Relaxed structures from a DFT study of a neutral C atom on Si's site in clean Si(001)-2×1, strained by −1.5% in its plane

They can include metastable forms, forms that only their symmetry keeps from distorting, and reference structures, such as a clean host or a free molecule. Many lattices were held, and may come from another functional. Learned potentials proposed many of the starting structures, and made any amorphous part.

A slab (1 C, 32 H and 223 Si atoms), relaxed in r2SCAN+rVV10 with the first 64 atoms held:
256
Lattice="15.1441 0 0 0 15.1441 0 0 0 32.5" pbc="T T F"
H 1.122 1.893 6
H 2.664 1.893 6
H 4.908 1.893 6
H 6.45 1.893 6
H 8.694 1.893 6
H 10.236 1.893 6
H 12.48 1.893 6
H 14.022 1.893 6
H 1.122 5.679 6
H 2.664 5.679 6
H 4.908 5.679 6
H 6.45 5.679 6
H 8.694 5.679 6
H 10.236 5.679 6
H 12.48 5.679 6
H 14.022 5.679 6
H 1.122 9.465 6
H 2.664 9.465 6
H 4.908 9.465 6
H 6.45 9.465 6
H 8.694 9.465 6
H 10.236 9.465 6
H 12.48 9.465 6
H 14.022 9.465 6
H 1.122 13.251 6
H 2.664 13.251 6
H 4.908 13.251 6
H 6.45 13.251 6
H 8.694 13.251 6
H 10.236 13.251 6
H 12.48 13.251 6
H 14.022 13.251 6
Si 0 1.893 6.98
Si 3.786 1.893 6.98
Si 7.572 1.893 6.98
Si 11.358 1.893 6.98
Si 0 5.679 6.98
Si 3.786 5.679 6.98
Si 7.572 5.679 6.98
Si 11.358 5.679 6.98
Si 0 9.465 6.98
Si 3.786 9.465 6.98
Si 7.572 9.465 6.98
Si 11.358 9.465 6.98
Si 0 13.251 6.98
Si 3.786 13.251 6.98
Si 7.572 13.251 6.98
Si 11.358 13.251 6.98
Si 0 0 8.354
Si 3.786 0 8.354
Si 7.572 0 8.354
Si 11.358 0 8.354
Si 0 3.786 8.354
Si 3.786 3.786 8.354
Si 7.572 3.786 8.354
Si 11.358 3.786 8.354
Si 0 7.572 8.354
Si 3.786 7.572 8.354
Si 7.572 7.572 8.354
Si 11.358 7.572 8.354
Si 0 11.358 8.354
Si 3.786 11.358 8.354
Si 7.572 11.358 8.354
Si 11.358 11.358 8.354
Si 1.893 0 9.715
Si 5.681 0 9.722
Si 9.463 0 9.715
Si 13.251 0 9.721
Si 1.893 3.785 9.713
Si 5.697 3.817 9.748
Si 9.448 3.817 9.74
Si 13.251 3.785 9.719
Si 1.893 7.572 9.712
Si 5.677 7.572 9.723
Si 9.467 7.572 9.715
Si 13.251 7.572 9.718
Si 5.697 11.328 9.748
Si 9.448 11.327 9.741
Si 1.893 11.358 9.713
Si 13.251 11.359 9.719
Si 1.895 1.893 11.077
Si 5.681 1.901 11.086
Si 9.463 1.902 11.072
Si 13.25 1.893 11.089
Si 1.895 5.68 11.074
Si 5.726 5.726 11.149
Si 9.418 5.726 11.136
Si 13.251 5.679 11.085
Si 5.726 9.419 11.149
Si 9.418 9.418 11.136
Si 1.895 9.464 11.073
Si 13.251 9.465 11.085
Si 5.682 13.243 11.086
Si 9.464 13.242 11.072
Si 1.894 13.25 11.077
Si 13.25 13.251 11.089
Si 0.008 1.893 12.448
Si 3.782 1.895 12.448
Si 7.581 1.938 12.444
Si 11.347 1.895 12.447
Si 0.008 5.678 12.445
Si 3.783 5.684 12.441
Si 11.347 5.683 12.438
Si 0.009 9.466 12.444
Si 3.784 9.46 12.44
Si 11.348 9.462 12.438
Si 3.782 13.249 12.448
Si 7.581 13.205 12.444
Si 11.348 13.249 12.448
Si 0.008 13.25 12.448
Si 7.581 5.944 12.633
Si 7.581 9.2 12.632
Si 0.016 -0.001 13.814
Si 3.779 0 13.813
Si 7.589 -0.001 13.799
Si 11.347 0 13.813
Si 0.008 3.786 13.814
Si 3.775 3.792 13.811
Si 11.333 3.792 13.811
Si 7.581 3.873 13.81
Si 0.019 7.572 13.809
Si 3.873 7.572 13.805
C 7.585 7.572 13.793
Si 11.263 7.573 13.8
Si 7.581 11.27 13.81
Si 0.008 11.357 13.814
Si 3.776 11.353 13.811
Si 11.334 11.353 13.811
Si 5.961 7.572 14.947
Si 9.195 7.572 14.984
Si 5.69 0 15.148
Si 13.241 3.788 15.149
Si 13.214 7.572 15.138
Si 13.241 11.356 15.15
Si 1.899 0 15.205
Si 9.463 0 15.2
Si 13.254 0 15.154
Si 1.892 3.787 15.202
Si 5.682 3.787 15.153
Si 9.451 3.786 15.205
Si 1.945 7.572 15.19
Si 1.892 11.357 15.202
Si 5.682 11.357 15.153
Si 9.451 11.358 15.205
Si 5.736 5.731 16.428
Si 5.737 9.412 16.428
Si 5.684 1.892 16.506
Si 13.248 1.895 16.508
Si 9.405 5.733 16.496
Si 13.244 5.686 16.498
Si 9.405 9.411 16.496
Si 13.244 9.458 16.499
Si 13.248 13.249 16.507
Si 5.684 13.252 16.506
Si 1.895 1.894 16.581
Si 9.458 1.891 16.58
Si 1.899 5.686 16.572
Si 1.9 9.458 16.572
Si 1.895 13.249 16.581
Si 9.458 13.253 16.58
Si 3.829 1.894 17.908
Si 7.533 1.891 17.918
Si 11.389 1.895 17.907
Si 15.106 1.895 17.91
Si 3.863 5.713 17.852
Si 7.533 5.678 17.902
Si 11.352 5.715 17.851
Si 15.105 5.687 17.901
Si 3.863 9.429 17.852
Si 11.352 9.429 17.852
Si 7.533 9.467 17.902
Si 15.106 9.457 17.901
Si 3.829 13.249 17.908
Si 11.39 13.249 17.907
Si 15.106 13.249 17.91
Si 7.533 13.254 17.917
Si 3.893 3.813 19.24
Si 11.414 3.814 19.239
Si 3.893 11.33 19.241
Si 11.415 11.33 19.239
Si 3.823 -0.001 19.278
Si 7.487 0 19.288
Si 11.387 0 19.276
Si 15.059 0 19.278
Si 7.538 3.789 19.278
Si 15.111 3.794 19.27
Si 3.828 7.571 19.265
Si 7.487 7.572 19.272
Si 11.378 7.571 19.264
Si 15.059 7.572 19.278
Si 7.538 11.356 19.277
Si 15.112 11.351 19.27
Si 1.866 0 20.524
Si 9.436 0 20.535
Si 1.939 3.804 20.501
Si 9.492 3.791 20.528
Si 1.871 7.572 20.518
Si 9.431 7.571 20.53
Si 1.939 11.341 20.5
Si 9.492 11.354 20.528
Si 13.264 3.802 20.728
Si 13.21 7.571 20.747
Si 13.264 11.342 20.728
Si 5.646 0 20.766
Si 13.215 0 20.754
Si 5.709 3.792 20.755
Si 5.649 7.572 20.757
Si 5.709 11.353 20.755
Si 1.906 1.906 21.852
Si 9.466 1.897 21.876
Si 1.899 5.682 21.868
Si 9.462 5.68 21.881
Si 1.897 9.464 21.867
Si 9.462 9.464 21.878
Si 1.905 13.239 21.854
Si 9.467 13.248 21.877
Si 13.239 1.906 22.146
Si 13.238 13.238 22.145
Si 5.677 1.898 22.169
Si 5.679 5.68 22.171
Si 13.244 5.68 22.159
Si 5.678 9.463 22.17
Si 13.243 9.464 22.158
Si 5.677 13.246 22.169
Si 0.099 1.795 23.391
Si 7.674 1.786 23.426
Si 3.68 2.008 23.424
Si 11.257 2.009 23.426
Si 3.683 5.567 23.43
Si 11.256 5.565 23.431
Si 0.099 5.792 23.412
Si 7.672 5.793 23.436
Si 0.098 9.352 23.412
Si 7.672 9.353 23.432
Si 3.682 9.576 23.427
Si 11.255 9.576 23.427
Si 3.68 13.132 23.425
Si 11.258 13.134 23.429
Si 0.098 13.347 23.392
Si 7.674 13.361 23.428
Si 2.791 15.142 24.15
Si 10.376 0 24.165
Si 0.988 3.79 24.155
Si 8.562 3.789 24.175
Si 2.792 7.571 24.165
Si 10.37 7.571 24.17
Si 0.987 11.353 24.157
Si 8.561 11.357 24.172
Si 0.572 -0.001 24.869
Si 8.162 0.001 24.917
Si 3.197 3.785 24.923
Si 10.775 3.786 24.927
Si 0.575 7.572 24.908
Si 8.158 7.574 24.928
Si 3.196 11.355 24.924
Si 10.774 11.355 24.926
